Relaxed structures from a DFT study of Al(dmap) adsorbed on Al/Ni-terminated NiAl(110)

They can include metastable forms and reference structures, such as a clean host or a free molecule. Learned potentials proposed many of the starting structures, and made any amorphous part.

A slab (Al33C5H12NNi32O), relaxed in rev-vdW-DF2 with the first 32 atoms held:
84
Lattice="9.9787 0 0 -3.3262 9.408 0 0 0 25" pbc="T T F"
Ni 0 0 6
Al 2.495 0 6
Ni 4.989 0 6
Al 7.484 0 6
Al -0.832 2.352 6
Ni 1.663 2.352 6
Al 4.158 2.352 6
Ni 6.652 2.352 6
Ni -1.663 4.704 6
Al 0.832 4.704 6
Ni 3.326 4.704 6
Al 5.821 4.704 6
Al -2.495 7.056 6
Ni 0 7.056 6
Al 2.495 7.056 6
Ni 4.989 7.056 6
Al 0.832 1.176 8.037
Ni 3.326 1.176 8.037
Al 5.821 1.176 8.037
Ni 8.316 1.176 8.037
Ni 0 3.528 8.037
Al 2.495 3.528 8.037
Ni 4.989 3.528 8.037
Al 7.484 3.528 8.037
Al -0.832 5.88 8.037
Ni 1.663 5.88 8.037
Al 4.158 5.88 8.037
Ni 6.653 5.88 8.037
Ni -1.663 8.232 8.037
Al 0.832 8.232 8.037
Ni 3.326 8.232 8.037
Al 5.821 8.232 8.037
Ni 4.982 0.008 10.036
Ni 1.678 2.342 10.044
Ni 6.647 2.351 10.037
Ni -1.663 4.71 10.038
Ni 3.328 4.691 10.041
Ni -0.012 7.06 10.031
Ni 5.002 7.057 10.037
Ni -3.312 9.399 10.043
Al 4.162 9.407 10.048
Al 2.496 0.001 10.05
Al 4.158 2.349 10.08
Al 9.14 2.358 10.057
Al 0.834 4.702 10.05
Al 5.822 4.703 10.075
Al 2.509 7.044 10.052
Al -2.493 7.056 10.08
Ni 8.284 1.167 11.977
Ni 4.991 3.526 12.007
Ni -0.003 3.56 11.979
Ni 1.675 5.848 11.983
Ni 6.656 5.879 12.007
Ni 3.36 8.232 11.973
Ni 3.305 1.127 12.066
Al 0.763 1.224 12.101
Al 0.895 8.181 12.063
Ni -1.621 8.268 12.057
Al 5.808 1.172 12.16
Al 2.498 3.507 12.181
Al 7.483 3.529 12.168
Al -0.829 5.894 12.163
Al 4.167 5.875 12.165
Al 5.842 8.235 12.179
Al -0.812 9.395 14.011
H 2.069 7.88 14.777
O 1.409 0.633 15.211
H 0.11 6.604 15.202
H 5.499 0.178 15.283
C 1.776 8.598 15.556
N 0.3 8.662 15.652
H -1.324 7.321 15.985
C -0.226 7.31 15.974
H 3.8 1.167 16.486
H 2.205 8.282 16.523
C 1.732 0.556 16.578
C 3.23 0.246 16.694
H 1.935 2.692 16.83
H 0.15 6.983 16.959
H -2.176 9.141 17.047
H 0.309 2.058 17.182
C 1.384 1.857 17.288
H 0.186 9.281 17.696
H 1.63 1.809 18.361

A slab (Al33C5H12NNi32O), relaxed in rev-vdW-DF2 with the first 32 atoms held:
84
Lattice="9.9787 0 0 -3.3262 9.408 0 0 0 25" pbc="T T F"
Ni 0 0 6
Al 2.495 0 6
Ni 4.989 0 6
Al 7.484 0 6
Al -0.832 2.352 6
Ni 1.663 2.352 6
Al 4.158 2.352 6
Ni 6.652 2.352 6
Ni -1.663 4.704 6
Al 0.832 4.704 6
Ni 3.326 4.704 6
Al 5.821 4.704 6
Al -2.495 7.056 6
Ni 0 7.056 6
Al 2.495 7.056 6
Ni 4.989 7.056 6
Al 0.832 1.176 8.037
Ni 3.326 1.176 8.037
Al 5.821 1.176 8.037
Ni 8.316 1.176 8.037
Ni 0 3.528 8.037
Al 2.495 3.528 8.037
Ni 4.989 3.528 8.037
Al 7.484 3.528 8.037
Al -0.832 5.88 8.037
Ni 1.663 5.88 8.037
Al 4.158 5.88 8.037
Ni 6.653 5.88 8.037
Ni -1.663 8.232 8.037
Al 0.832 8.232 8.037
Ni 3.326 8.232 8.037
Al 5.821 8.232 8.037
Ni 4.986 0.002 10.037
Al 4.168 2.363 10.047
Ni 6.655 2.35 10.029
Ni -1.658 4.702 10.034
Al 0.842 4.699 10.04
Ni 3.331 4.697 10.037
Ni 5 7.054 10.039
Al -0.828 9.398 10.049
Al 4.166 9.399 10.038
Ni 0.028 0.009 10.088
Ni 1.664 2.321 10.073
Al -0.832 2.352 10.063
Al 5.827 4.701 10.067
Al 2.51 7.046 10.057
Al 7.482 7.045 10.056
Ni -0.004 7.056 10.05
Ni 3.361 1.152 11.975
Ni 8.272 1.156 11.961
Ni 5.005 3.523 11.997
Ni 0.002 3.574 11.966
Ni 1.686 5.838 11.981
Ni 6.66 5.864 11.997
Ni -1.616 8.197 12.005
Ni 3.375 8.226 11.983
Al 5.825 1.165 12.146
Al 2.511 3.507 12.145
Al 0.923 8.172 12.111
Al 7.491 3.519 12.166
Al -0.821 5.873 12.173
Al 4.175 5.867 12.166
Al 5.849 8.22 12.158
Al 0.717 1.267 12.3
Al -0.804 9.397 13.836
O 1.011 0.943 14.27
H 1.791 2.692 15.081
H -0.667 2.882 15.106
H 5.134 0.776 15.285
H 4.047 2.177 15.262
C 1.176 1.821 15.391
N 3.123 0.329 15.789
C 4.291 1.253 15.803
C -0.168 2.307 15.899
H 1.016 8.019 15.952
H 9.169 1.452 16.164
C 1.929 0.976 16.423
H -0.688 7.773 16.427
C 0.159 8.471 16.471
H 1.255 0.171 16.758
H 4.569 1.48 16.847
H -0.041 2.956 16.779
H 2.244 1.568 17.299
H 0.428 8.663 17.524

A slab (Al33C5H12NNi32O), relaxed in rev-vdW-DF2 with the first 32 atoms held:
84
Lattice="9.9787 0 0 -3.3262 9.408 0 0 0 25" pbc="T T F"
Ni 0 0 6
Al 2.495 0 6
Ni 4.989 0 6
Al 7.484 0 6
Al -0.832 2.352 6
Ni 1.663 2.352 6
Al 4.158 2.352 6
Ni 6.652 2.352 6
Ni -1.663 4.704 6
Al 0.832 4.704 6
Ni 3.326 4.704 6
Al 5.821 4.704 6
Al -2.495 7.056 6
Ni 0 7.056 6
Al 2.495 7.056 6
Ni 4.989 7.056 6
Al 0.832 1.176 8.037
Ni 3.326 1.176 8.037
Al 5.821 1.176 8.037
Ni 8.316 1.176 8.037
Ni 0 3.528 8.037
Al 2.495 3.528 8.037
Ni 4.989 3.528 8.037
Al 7.484 3.528 8.037
Al -0.832 5.88 8.037
Ni 1.663 5.88 8.037
Al 4.158 5.88 8.037
Ni 6.653 5.88 8.037
Ni -1.663 8.232 8.037
Al 0.832 8.232 8.037
Ni 3.326 8.232 8.037
Al 5.821 8.232 8.037
Ni 4.984 -0.001 10.035
Ni 1.665 2.339 10.041
Ni 6.652 2.357 10.037
Ni 3.338 4.705 10.037
Ni 8.305 4.707 10.03
Ni 5.004 7.046 10.043
Ni -0.009 7.064 10.037
Al 2.499 7.055 10.048
Ni -3.312 9.398 10.043
Al 7.477 0.005 10.057
Al -0.829 2.35 10.051
Al 4.159 2.351 10.075
Al 0.846 4.692 10.052
Al 5.823 4.704 10.08
Al -2.493 7.057 10.05
Al -0.832 9.406 10.08
Ni 3.328 1.175 12.007
Ni 8.312 1.208 11.979
Ni 0.012 3.496 11.984
Ni 4.993 3.527 12.007
Ni 1.695 5.88 11.975
Ni 3.295 8.224 11.977
Al -0.769 5.827 12.064
Ni 6.697 5.914 12.054
Ni -1.687 8.186 12.069
Al 5.753 8.28 12.102
Al 0.834 1.155 12.181
Al 5.819 1.177 12.169
Al 2.504 3.523 12.166
Al 7.486 3.541 12.164
Al 4.179 5.883 12.179
Al 0.819 8.229 12.155
Al -2.469 7.046 14.012
H 0.533 5.789 14.76
H -1.3 4.322 15.143
O 6.359 7.598 15.217
H 0.471 7.485 15.306
N -1.304 6.378 15.647
C 0.172 6.458 15.555
H 7.185 4.882 15.944
C -1.7 4.974 15.932
H 0.627 6.162 16.516
H -1.303 8.273 16.538
C 6.668 7.488 16.585
C -1.794 7.301 16.711
H 0.033 0.213 16.933
H -1.292 4.66 16.909
H 6.152 6.599 17.008
H 5.114 8.836 17.226
C 6.2 8.722 17.344
H -1.491 6.923 17.706
H 6.433 8.647 18.418

A slab (Al33C5H12NNi32O), relaxed in rev-vdW-DF2 with the first 32 atoms held:
84
Lattice="9.9787 0 0 -3.3262 9.408 0 0 0 25" pbc="T T F"
Ni 0 0 6
Al 2.495 0 6
Ni 4.989 0 6
Al 7.484 0 6
Al -0.832 2.352 6
Ni 1.663 2.352 6
Al 4.158 2.352 6
Ni 6.652 2.352 6
Ni -1.663 4.704 6
Al 0.832 4.704 6
Ni 3.326 4.704 6
Al 5.821 4.704 6
Al -2.495 7.056 6
Ni 0 7.056 6
Al 2.495 7.056 6
Ni 4.989 7.056 6
Al 0.832 1.176 8.037
Ni 3.326 1.176 8.037
Al 5.821 1.176 8.037
Ni 8.316 1.176 8.037
Ni 0 3.528 8.037
Al 2.495 3.528 8.037
Ni 4.989 3.528 8.037
Al 7.484 3.528 8.037
Al -0.832 5.88 8.037
Ni 1.663 5.88 8.037
Al 4.158 5.88 8.037
Ni 6.653 5.88 8.037
Ni -1.663 8.232 8.037
Al 0.832 8.232 8.037
Ni 3.326 8.232 8.037
Al 5.821 8.232 8.037
Ni 4.979 0.008 10.037
Ni 1.677 2.343 10.043
Ni 6.647 2.352 10.034
Ni -1.663 4.71 10.038
Ni 3.328 4.692 10.041
Ni -0.011 7.06 10.031
Ni 5.001 7.058 10.037
Ni -3.312 9.399 10.043
Al 4.161 9.407 10.048
Al 2.496 0.001 10.05
Al 4.158 2.351 10.079
Al 9.139 2.358 10.056
Al 0.834 4.703 10.051
Al 5.822 4.704 10.075
Al 2.508 7.044 10.053
Al -2.492 7.057 10.081
Ni 8.284 1.168 11.977
Ni 4.99 3.527 12.007
Ni -0.005 3.561 11.979
Ni 1.675 5.848 11.985
Ni 6.655 5.879 12.007
Ni 3.358 8.232 11.975
Ni 3.302 1.134 12.065
Al 0.763 1.226 12.101
Al 0.894 8.18 12.067
Ni -1.617 8.269 12.058
Al 5.808 1.174 12.152
Al 2.496 3.508 12.181
Al 7.481 3.529 12.169
Al -0.83 5.894 12.167
Al 4.167 5.876 12.166
Al 5.842 8.236 12.179
Al 2.522 0.005 14.013
H 2.219 8.217 14.766
O 1.362 0.544 15.213
H 0.402 6.736 15.198
H 5.47 0.512 15.285
C 1.856 8.895 15.552
N 0.381 8.802 15.653
H -1.091 7.299 15.999
C 0.002 7.402 15.976
H 3.686 1.314 16.489
H 2.319 8.62 16.515
C 1.691 0.496 16.581
C 3.213 0.339 16.696
H 1.674 2.642 16.838
H 0.42 7.114 16.956
H -2.131 9.025 17.047
H 0.123 1.843 17.191
C 1.212 1.753 17.295
H 0.206 9.405 17.698
H 1.464 1.728 18.367

A slab (Al33C5H12NNi32O), relaxed in rev-vdW-DF2 with the first 32 atoms held:
84
Lattice="9.9787 0 0 -3.3262 9.408 0 0 0 25" pbc="T T F"
Ni 0 0 6
Al 2.495 0 6
Ni 4.989 0 6
Al 7.484 0 6
Al -0.832 2.352 6
Ni 1.663 2.352 6
Al 4.158 2.352 6
Ni 6.652 2.352 6
Ni -1.663 4.704 6
Al 0.832 4.704 6
Ni 3.326 4.704 6
Al 5.821 4.704 6
Al -2.495 7.056 6
Ni 0 7.056 6
Al 2.495 7.056 6
Ni 4.989 7.056 6
Al 0.832 1.176 8.037
Ni 3.326 1.176 8.037
Al 5.821 1.176 8.037
Ni 8.316 1.176 8.037
Ni 0 3.528 8.037
Al 2.495 3.528 8.037
Ni 4.989 3.528 8.037
Al 7.484 3.528 8.037
Al -0.832 5.88 8.037
Ni 1.663 5.88 8.037
Al 4.158 5.88 8.037
Ni 6.653 5.88 8.037
Ni -1.663 8.232 8.037
Al 0.832 8.232 8.037
Ni 3.326 8.232 8.037
Al 5.821 8.232 8.037
Ni 4.988 0.005 10.041
Ni 6.654 2.349 10.033
Al 4.168 2.362 10.049
Ni -1.66 4.701 10.034
Al 0.84 4.699 10.039
Ni 3.331 4.697 10.036
Ni -0.005 7.055 10.043
Ni 4.998 7.055 10.037
Al -0.826 9.402 10.045
Al 4.166 9.401 10.04
Ni 0.029 0.01 10.086
Ni 1.663 2.32 10.078
Al 9.145 2.351 10.062
Al 5.826 4.701 10.069
Al 2.51 7.045 10.056
Al 7.48 7.045 10.055
Ni 3.356 1.154 11.983
Ni 8.269 1.162 11.967
Ni 5 3.523 12
Ni -0.002 3.572 11.965
Ni 1.683 5.835 11.98
Ni 6.66 5.869 11.999
Ni -1.62 8.209 11.993
Ni 3.373 8.228 11.981
Al 2.51 3.508 12.143
Al 0.921 8.166 12.098
Al 5.819 1.166 12.163
Al 7.487 3.523 12.167
Al -0.823 5.88 12.17
Al 4.173 5.869 12.163
Al 5.844 8.223 12.153
Al 0.703 1.265 12.318
Al -0.783 9.391 13.826
O 1.043 0.913 14.296
H -0.632 2.843 15.228
H 1.011 3.508 15.151
H 4.881 1.003 15.55
C 0.914 1.395 15.635
C 0.361 2.807 15.697
H 1.629 8.636 15.671
N 3.01 0.05 15.815
H 2.924 2.144 15.867
C 4.469 0.128 16.071
H -0.376 7.364 16.099
H 0.222 0.714 16.171
H -1.958 8.171 16.234
C 2.321 1.305 16.25
C -0.89 8.258 16.475
H 0.271 3.137 16.745
H 4.662 0.208 17.155
H 2.294 1.356 17.354
H -0.761 8.329 17.569
